Relaxed structures from a DFT study of interstitial Cu at the Frank partial of interstitial type in Si (Fd-3m)

They can include metastable forms and reference structures, such as a clean host or a free molecule. Learned potentials proposed many of the starting structures, and made any amorphous part.

The defect in the dipole's cell (CuSi624, charge -3), relaxed in r2SCAN:
625
Lattice="20.0514 -20.3168 -0.0005 20.2121 20.3168 -0.0013 0 0 15.3992" pbc="T T T"
Si 25.348 -12.402 0.019
Si 18.62 -9.767 0.018
Si 14.107 -9.127 0.005
Si 20.868 -9.034 0.037
Si 14.128 -6.741 0.042
Si 25.572 6.779 0.039
Si 18.81 9.019 0.036
Si 25.596 9.17 0.001
Si 21.061 9.765 0.015
Si 14.338 12.397 0.019
Si 25.363 -10.061 0.055
Si 27.65 -9.533 0.101
Si 27.646 -7.155 0.119
Si 20.89 -6.69 0.075
Si 29.916 -6.584 0.12
Si 23.162 -6.028 0.093
Si 16.361 -5.884 0.065
Si 29.928 -4.196 0.147
Si 23.184 -3.67 0.119
Si 16.381 -3.507 0.115
Si 11.805 -2.799 0.119
Si 18.656 -2.737 0.122
Si 21.046 2.743 0.12
Si 28.026 3.03 0.115
Si 23.323 3.521 0.108
Si 16.459 3.606 0.135
Si 23.341 5.902 0.061
Si 16.503 5.98 0.096
Si 9.776 6.556 0.13
Si 18.784 6.667 0.074
Si 12.043 7.135 0.116
Si 12.041 9.514 0.098
Si 14.325 10.053 0.056
Si 25.457 -2.98 0.152
Si 25.314 -0.592 0.235
Si 18.707 -0.365 0.184
Si 20.978 0.371 0.179
Si 14.172 2.897 0.165
Si 9.757 4.161 0.175
Si 14.179 0.48 0.278
Si 11.921 -0.29 0.424
Si 27.582 -0.676 0.469
Cu 29.088 1.049 0.671
Si 8.3 -1.34 1.472
Si 31.304 1.428 1.549
Si 6.012 -1.139 1.599
Si 33.598 1.157 1.594
Si 35.812 -1.933 1.746
Si 33.695 -1.104 1.677
Si 5.949 1.122 1.655
Si 3.837 1.95 1.74
Si 37.796 1.982 1.738
Si 22.082 18.345 1.733
Si 19.732 -19.148 1.754
Si 17.542 -15.991 1.84
Si 6.404 -4.772 1.841
Si 8.52 -3.634 1.843
Si 22.139 16.002 1.835
Si 19.934 19.157 1.752
Si 24.11 -16.067 1.869
Si 19.739 -15.206 1.856
Si 26.437 -13.259 1.943
Si 13.068 -13.162 1.877
Si 19.735 -12.874 1.899
Si 15.25 -12.205 1.895
Si 21.973 -12.153 1.92
Si 15.254 -9.848 1.93
Si 10.796 -9.549 1.898
Si 17.484 -9.009 1.948
Si 10.864 -7.179 1.891
Si 33.326 -4.735 1.9
Si 35.618 -4.239 1.868
Si 31.195 3.744 1.863
Si 6.356 4.734 1.898
Si 33.312 4.832 1.853
Si 28.827 7.239 1.894
Si 22.211 9.025 1.943
Si 28.888 9.604 1.901
Si 24.441 9.881 1.924
Si 17.713 12.153 1.917
Si 24.452 12.24 1.886
Si 19.95 12.88 1.896
Si 26.637 13.218 1.868
Si 13.251 13.254 1.944
Si 19.942 15.213 1.853
Si 28.737 -10.451 2.029
Si 21.994 -9.819 1.96
Si 24.273 -9.198 1.984
Si 31.001 -7.513 2.033
Si 24.296 -6.839 2.015
Si 17.506 -6.647 1.988
Si 26.578 -6.22 2.05
Si 12.972 -6.006 1.973
Si 19.768 -5.886 2.004
Si 12.974 -3.577 2.035
Si 19.805 -3.521 2.044
Si 15.229 -2.724 2.048
Si 24.498 2.738 2.023
Si 19.893 3.525 2.041
Si 26.748 3.644 2.013
Si 19.928 5.89 2.002
Si 26.714 6.058 1.983
Si 13.112 6.203 2.044
Si 22.19 6.661 1.982
Si 15.393 6.825 2.018
Si 8.691 7.489 2.04
Si 15.416 9.188 1.982
Si 17.693 9.817 1.958
Si 10.956 10.429 2.026
Si 26.616 -3.813 2.066
Si 28.907 -3.229 2.136
Si 22.09 -2.805 2.053
Si 22.111 -0.421 2.113
Si 17.572 0.425 2.118
Si 17.605 2.8 2.062
Si 10.793 3.154 2.135
Si 13.073 3.798 2.08
Si 15.309 -0.332 2.175
Si 24.368 0.339 2.168
Si 10.879 0.719 2.425
Si 28.856 -0.85 2.459
Si 8.826 -0.069 3.334
Si 30.856 0.104 3.42
Si 5.034 -1.933 3.546
Si 34.611 1.951 3.54
Si 32.523 -1.577 3.613
Si 2.878 -1.164 3.648
Si 36.771 1.178 3.644
Si 7.15 1.593 3.574
Si 20.749 -18.347 3.682
Si 36.827 -1.138 3.667
Si 2.836 1.15 3.664
Si 18.915 18.356 3.68
Si 20.818 -16.003 3.777
Si 23.037 -15.269 3.797
Si 16.453 -15.22 3.775
Si 23.067 -12.956 3.841
Si 16.41 -12.895 3.815
Si 18.626 -12.096 3.829
Si 11.939 -10.21 3.825
Si 9.715 -6.529 3.808
Si 5.198 -4.222 3.757
Si 9.745 -4.146 3.793
Si 32.246 -3.873 3.822
Si 7.442 3.877 3.819
Si 29.949 4.198 3.805
Si 34.496 4.245 3.766
Si 29.968 6.58 3.814
Si 32.096 7.746 3.804
Si 27.743 10.256 3.826
Si 21.066 12.107 3.824
Si 27.805 12.614 3.802
Si 23.282 12.913 3.808
Si 16.619 12.959 3.838
Si 23.239 15.237 3.766
Si 16.644 15.275 3.794
Si 18.861 16.012 3.773
Si 25.349 -12.403 3.87
Si 25.366 -10.061 3.906
Si 18.632 -9.754 3.869
Si 14.093 -9.14 3.859
Si 20.883 -9.014 3.888
Si 14.124 -6.749 3.896
Si 20.913 -6.663 3.925
Si 23.194 -5.98 3.941
Si 16.357 -5.887 3.917
Si 27.9 2.816 3.941
Si 23.333 3.514 3.947
Si 23.34 5.899 3.91
Si 16.504 5.98 3.945
Si 18.784 6.667 3.924
Si 25.562 6.794 3.899
Si 18.81 9.018 3.885
Si 25.591 9.18 3.861
Si 12.041 9.514 3.948
Si 21.061 9.765 3.865
Si 14.326 10.052 3.906
Si 14.339 12.396 3.869
Si 27.653 -9.536 3.952
Si 27.654 -7.16 3.965
Si 29.928 -6.605 3.988
Si 29.946 -4.229 4.02
Si 23.242 -3.604 3.976
Si 16.379 -3.509 3.967
Si 25.53 -2.903 4.002
Si 11.804 -2.798 3.971
Si 18.654 -2.737 3.973
Si 18.708 -0.366 4.037
Si 20.98 0.369 4.032
Si 21.05 2.742 3.967
Si 14.172 2.896 4.014
Si 16.459 3.605 3.985
Si 9.757 4.161 4.025
Si 9.777 6.555 3.98
Si 12.043 7.135 3.965
Si 25.527 -0.484 4.101
Si 14.179 0.48 4.128
Si 27.799 0.27 4.24
Si 11.921 -0.29 4.275
Si 8.298 -1.339 5.323
Si 6.01 -1.138 5.448
Si 31.411 1.382 5.369
Si 33.738 -1.107 5.531
Si 5.947 1.122 5.504
Si 33.689 1.158 5.474
Si 19.726 -19.147 5.6
Si 35.843 -1.945 5.601
Si 3.836 1.95 5.59
Si 37.789 1.983 5.582
Si 22.08 18.347 5.582
Si 19.931 19.157 5.602
Si 24.11 -16.067 5.719
Si 17.547 -15.99 5.693
Si 19.744 -15.204 5.708
Si 13.055 -13.187 5.725
Si 19.74 -12.871 5.749
Si 15.24 -12.215 5.742
Si 10.79 -9.553 5.748
Si 10.867 -7.184 5.741
Si 6.404 -4.769 5.693
Si 33.334 -4.732 5.744
Si 35.63 -4.248 5.721
Si 8.519 -3.632 5.694
Si 31.174 3.675 5.706
Si 6.356 4.733 5.748
Si 33.289 4.802 5.698
Si 28.815 7.222 5.746
Si 28.89 9.59 5.748
Si 24.45 12.243 5.741
Si 19.95 12.88 5.745
Si 26.635 13.221 5.722
Si 19.943 15.213 5.702
Si 22.138 16.004 5.684
Si 26.438 -13.26 5.793
Si 21.977 -12.148 5.769
Si 15.25 -9.856 5.779
Si 22 -9.812 5.809
Si 24.278 -9.189 5.831
Si 17.482 -9.011 5.797
Si 17.507 -6.649 5.836
Si 12.97 -6.004 5.824
Si 26.72 6.023 5.816
Si 22.189 6.658 5.832
Si 22.211 9.023 5.793
Si 15.417 9.187 5.832
Si 17.693 9.816 5.807
Si 24.437 9.885 5.78
Si 17.713 12.153 5.765
Si 13.253 13.256 5.793
Si 28.74 -10.453 5.878
Si 31.006 -7.525 5.892
Si 24.304 -6.826 5.863
Si 26.588 -6.213 5.889
Si 19.771 -5.883 5.853
Si 26.626 -3.805 5.919
Si 12.974 -3.577 5.886
Si 19.809 -3.519 5.892
Si 22.098 -2.797 5.904
Si 15.227 -2.723 5.898
Si 24.475 2.729 5.886
Si 17.606 2.8 5.911
Si 19.895 3.525 5.889
Si 26.73 3.584 5.869
Si 13.074 3.797 5.929
Si 19.926 5.889 5.852
Si 13.113 6.2 5.892
Si 15.394 6.824 5.867
Si 8.692 7.487 5.891
Si 10.96 10.42 5.883
Si 28.907 -3.17 5.961
Si 22.128 -0.421 5.96
Si 15.309 -0.332 6.026
Si 24.396 0.334 6.002
Si 17.571 0.426 5.968
Si 10.793 3.153 5.985
Si 28.816 -0.726 6.253
Si 10.878 0.72 6.274
Si 8.825 -0.067 7.183
Si 30.851 0.082 7.199
Si 5.032 -1.929 7.396
Si 32.527 -1.581 7.443
Si 7.148 1.593 7.424
Si 34.657 1.95 7.419
Si 20.744 -18.346 7.531
Si 2.875 -1.163 7.499
Si 36.839 -1.141 7.525
Si 2.831 1.15 7.514
Si 36.806 1.174 7.511
Si 18.924 18.353 7.537
Si 20.821 -16.003 7.627
Si 23.039 -15.268 7.647
Si 16.449 -15.219 7.622
Si 5.195 -4.218 7.606
Si 9.748 -4.148 7.64
Si 29.941 4.175 7.649
Si 34.491 4.242 7.613
Si 32.09 7.738 7.65
Si 27.809 12.606 7.648
Si 23.237 15.241 7.616
Si 16.652 15.269 7.647
Si 18.867 16.009 7.625
Si 23.069 -12.954 7.69
Si 16.409 -12.895 7.662
Si 25.351 -12.399 7.718
Si 18.626 -12.096 7.677
Si 11.939 -10.217 7.671
Si 18.632 -9.754 7.717
Si 14.091 -9.143 7.705
Si 20.884 -9.013 7.736
Si 14.125 -6.752 7.743
Si 9.713 -6.53 7.653
Si 32.248 -3.874 7.664
Si 7.442 3.876 7.669
Si 29.968 6.561 7.657
Si 25.567 6.765 7.739
Si 18.809 9.019 7.735
Si 25.597 9.16 7.701
Si 21.06 9.765 7.714
Si 27.742 10.246 7.671
Si 21.064 12.108 7.673
Si 14.342 12.395 7.717
Si 23.278 12.919 7.658
Si 16.622 12.954 7.69
Si 25.368 -10.056 7.754
Si 27.655 -9.53 7.798
Si 27.653 -7.15 7.812
Si 20.913 -6.662 7.774
Si 29.92 -6.572 7.819
Si 23.195 -5.979 7.791
Si 16.357 -5.887 7.764
Si 23.24 -3.604 7.828
Si 16.381 -3.509 7.814
Si 11.803 -2.795 7.819
Si 18.656 -2.737 7.82
Si 21.043 2.741 7.82
Si 27.888 2.808 7.815
Si 23.32 3.515 7.807
Si 16.461 3.607 7.834
Si 23.336 5.894 7.761
Si 16.504 5.98 7.795
Si 9.777 6.552 7.829
Si 18.784 6.667 7.774
Si 12.046 7.125 7.816
Si 12.046 9.499 7.797
Si 14.327 10.051 7.754
Si 29.935 -4.172 7.856
Si 25.528 -2.9 7.854
Si 18.712 -0.366 7.883
Si 20.986 0.369 7.877
Si 14.174 2.898 7.864
Si 9.756 4.159 7.875
Si 25.514 -0.479 7.963
Si 14.177 0.482 7.976
Si 11.921 -0.288 8.123
Si 27.776 0.283 8.113
Si 8.299 -1.338 9.171
Si 31.372 1.354 9.187
Si 6.011 -1.138 9.298
Si 33.66 1.151 9.311
Si 35.829 -1.945 9.447
Si 33.718 -1.112 9.379
Si 5.945 1.122 9.355
Si 3.833 1.95 9.44
Si 37.805 1.983 9.447
Si 22.083 18.346 9.437
Si 19.738 -19.148 9.459
Si 17.546 -15.99 9.54
Si 6.404 -4.769 9.538
Si 8.52 -3.632 9.54
Si 31.168 3.655 9.549
Si 33.283 4.795 9.544
Si 22.14 16.004 9.537
Si 19.934 19.156 9.458
Si 24.11 -16.068 9.569
Si 19.743 -15.203 9.556
Si 26.437 -13.26 9.641
Si 13.052 -13.193 9.569
Si 19.74 -12.871 9.597
Si 15.237 -12.218 9.589
Si 21.977 -12.149 9.617
Si 15.248 -9.859 9.625
Si 10.789 -9.555 9.591
Si 17.481 -9.013 9.645
Si 10.867 -7.186 9.584
Si 33.333 -4.736 9.592
Si 35.628 -4.249 9.566
Si 6.356 4.732 9.597
Si 28.819 7.213 9.59
Si 22.21 9.024 9.641
Si 28.893 9.583 9.591
Si 24.438 9.882 9.617
Si 17.714 12.151 9.618
Si 24.451 12.241 9.582
Si 19.951 12.879 9.596
Si 26.634 13.222 9.563
Si 13.253 13.253 9.64
Si 19.945 15.212 9.555
Si 28.738 -10.453 9.726
Si 21.999 -9.813 9.658
Si 24.277 -9.191 9.68
Si 31.005 -7.527 9.718
Si 24.301 -6.828 9.714
Si 17.506 -6.65 9.684
Si 26.584 -6.215 9.74
Si 12.97 -6.005 9.669
Si 19.769 -5.885 9.701
Si 12.974 -3.577 9.731
Si 19.805 -3.521 9.741
Si 15.226 -2.723 9.744
Si 24.469 2.73 9.743
Si 19.896 3.526 9.744
Si 26.722 3.589 9.733
Si 19.927 5.89 9.702
Si 26.718 6.022 9.669
Si 13.113 6.199 9.745
Si 22.189 6.66 9.682
Si 15.393 6.824 9.717
Si 8.691 7.487 9.738
Si 15.417 9.187 9.681
Si 17.694 9.815 9.658
Si 10.959 10.418 9.717
Si 26.62 -3.807 9.772
Si 28.902 -3.169 9.818
Si 22.092 -2.798 9.755
Si 22.117 -0.422 9.81
Si 17.567 0.426 9.812
Si 17.606 2.8 9.762
Si 10.793 3.153 9.834
Si 13.074 3.796 9.781
Si 15.306 -0.332 9.871
Si 24.381 0.335 9.862
Si 28.799 -0.727 10.133
Si 10.879 0.719 10.124
Si 8.826 -0.068 11.033
Si 30.839 0.09 11.052
Si 5.036 -1.932 11.247
Si 32.507 -1.586 11.295
Si 7.149 1.593 11.273
Si 34.627 1.947 11.261
Si 20.75 -18.347 11.389
Si 2.88 -1.163 11.351
Si 36.824 -1.142 11.374
Si 2.837 1.15 11.369
Si 36.783 1.173 11.356
Si 18.913 18.354 11.387
Si 20.819 -16.004 11.476
Si 23.037 -15.27 11.496
Si 16.448 -15.221 11.469
Si 23.066 -12.957 11.54
Si 16.409 -12.897 11.508
Si 18.625 -12.098 11.525
Si 11.939 -10.213 11.514
Si 9.714 -6.529 11.496
Si 5.198 -4.221 11.456
Si 9.746 -4.146 11.487
Si 32.243 -3.883 11.511
Si 7.442 3.877 11.518
Si 29.948 4.171 11.499
Si 34.49 4.241 11.459
Si 29.975 6.562 11.503
Si 32.094 7.742 11.494
Si 25.592 9.175 11.544
Si 27.742 10.255 11.508
Si 21.066 12.107 11.524
Si 27.805 12.613 11.49
Si 23.282 12.913 11.505
Si 16.619 12.956 11.54
Si 23.24 15.236 11.466
Si 16.646 15.271 11.496
Si 18.863 16.009 11.474
Si 25.348 -12.405 11.567
Si 25.363 -10.064 11.602
Si 18.63 -9.757 11.565
Si 27.65 -9.538 11.647
Si 14.092 -9.142 11.551
Si 20.881 -9.017 11.585
Si 14.124 -6.751 11.589
Si 20.908 -6.666 11.623
Si 29.923 -6.615 11.65
Si 23.188 -5.986 11.641
Si 16.356 -5.888 11.612
Si 23.339 5.902 11.61
Si 16.504 5.98 11.645
Si 18.784 6.667 11.624
Si 25.566 6.788 11.584
Si 18.81 9.018 11.586
Si 12.042 9.513 11.646
Si 21.061 9.765 11.564
Si 14.326 10.051 11.604
Si 14.34 12.394 11.566
Si 27.647 -7.161 11.661
Si 29.94 -4.24 11.674
Si 23.23 -3.611 11.677
Si 16.376 -3.51 11.661
Si 25.518 -2.912 11.709
Si 11.804 -2.797 11.666
Si 18.649 -2.738 11.668
Si 18.698 -0.366 11.727
Si 20.965 0.369 11.721
Si 21.049 2.742 11.674
Si 27.888 2.813 11.675
Si 14.172 2.896 11.714
Si 23.331 3.521 11.668
Si 16.459 3.606 11.684
Si 9.757 4.16 11.725
Si 9.776 6.555 11.679
Si 12.043 7.134 11.665
Si 25.492 -0.491 11.816
Si 14.179 0.48 11.826
Si 11.921 -0.29 11.972
Si 27.744 0.271 11.986
Si 8.3 -1.34 13.021
Si 6.013 -1.139 13.149
Si 31.351 1.365 13.053
Si 33.698 -1.109 13.232
Si 5.951 1.122 13.205
Si 33.64 1.155 13.163
Si 19.725 -19.148 13.307
Si 35.814 -1.94 13.3
Si 3.84 1.951 13.292
Si 37.787 1.981 13.293
Si 22.081 18.345 13.284
Si 19.932 19.156 13.305
Si 24.11 -16.066 13.419
Si 17.542 -15.992 13.389
Si 19.739 -15.207 13.405
Si 13.058 -13.184 13.415
Si 19.734 -12.875 13.447
Si 15.242 -12.216 13.435
Si 10.795 -9.548 13.437
Si 10.864 -7.179 13.431
Si 6.405 -4.772 13.389
Si 33.329 -4.74 13.44
Si 35.622 -4.246 13.417
Si 8.521 -3.634 13.39
Si 31.167 3.681 13.415
Si 6.356 4.734 13.447
Si 33.286 4.802 13.389
Si 28.831 7.236 13.434
Si 28.888 9.602 13.43
Si 24.452 12.239 13.435
Si 19.95 12.88 13.445
Si 26.637 13.218 13.414
Si 19.942 15.212 13.404
Si 22.139 16.002 13.385
Si 26.436 -13.259 13.492
Si 21.972 -12.155 13.467
Si 15.249 -9.856 13.472
Si 21.992 -9.821 13.508
Si 24.27 -9.203 13.529
Si 17.48 -9.014 13.493
Si 17.503 -6.651 13.533
Si 12.972 -6.005 13.517
Si 26.723 6.049 13.507
Si 22.19 6.662 13.532
Si 22.211 9.025 13.492
Si 15.416 9.188 13.532
Si 17.693 9.817 13.508
Si 24.44 9.88 13.471
Si 17.713 12.153 13.468
Si 13.251 13.251 13.49
Si 28.737 -10.45 13.577
Si 31.001 -7.515 13.579
Si 24.29 -6.844 13.561
Si 26.572 -6.233 13.591
Si 19.765 -5.889 13.551
Si 26.608 -3.834 13.621
Si 12.974 -3.577 13.581
Si 19.797 -3.523 13.587
Si 28.907 -3.26 13.605
Si 22.078 -2.806 13.602
Si 15.228 -2.724 13.595
Si 22.09 -0.424 13.647
Si 24.497 2.746 13.6
Si 17.604 2.8 13.611
Si 19.892 3.526 13.592
Si 26.76 3.631 13.594
Si 13.074 3.799 13.63
Si 19.927 5.89 13.552
Si 13.112 6.203 13.593
Si 15.393 6.825 13.567
Si 8.69 7.489 13.589
Si 10.956 10.428 13.574
Si 15.308 -0.332 13.723
Si 24.336 0.35 13.685
Si 17.57 0.425 13.666
Si 10.793 3.154 13.684
Si 28.779 -0.878 13.894
Si 10.88 0.719 13.974
Si 30.785 0.007 14.841
Si 8.828 -0.069 14.883
Si 5.035 -1.933 15.095
Si 7.152 1.592 15.125
Si 34.615 1.952 15.109
Si 20.748 -18.346 15.232
Si 32.498 -1.601 15.154
Si 2.879 -1.164 15.198
Si 36.824 -1.14 15.221
Si 2.835 1.15 15.214
Si 36.774 1.176 15.21
Si 18.913 18.355 15.234
Si 20.818 -16.003 15.326
Si 23.037 -15.269 15.347
Si 16.445 -15.223 15.319
Si 5.198 -4.222 15.305
Si 9.745 -4.148 15.339
Si 34.485 4.247 15.309
Si 32.136 7.797 15.347
Si 27.806 12.609 15.345
Si 23.239 15.236 15.315
Si 16.643 15.275 15.347
Si 18.861 16.01 15.324
Si 23.066 -12.956 15.39
Si 16.402 -12.899 15.36
Si 18.618 -12.105 15.376
Si 11.954 -10.176 15.368
Si 9.716 -6.533 15.351
Si 32.24 -3.896 15.365
Si 7.442 3.877 15.369
Si 30.001 4.347 15.357
Si 30.026 6.68 15.356
Si 27.748 10.248 15.365
Si 21.066 12.108 15.374
Si 23.282 12.913 15.356
Si 16.618 12.959 15.39
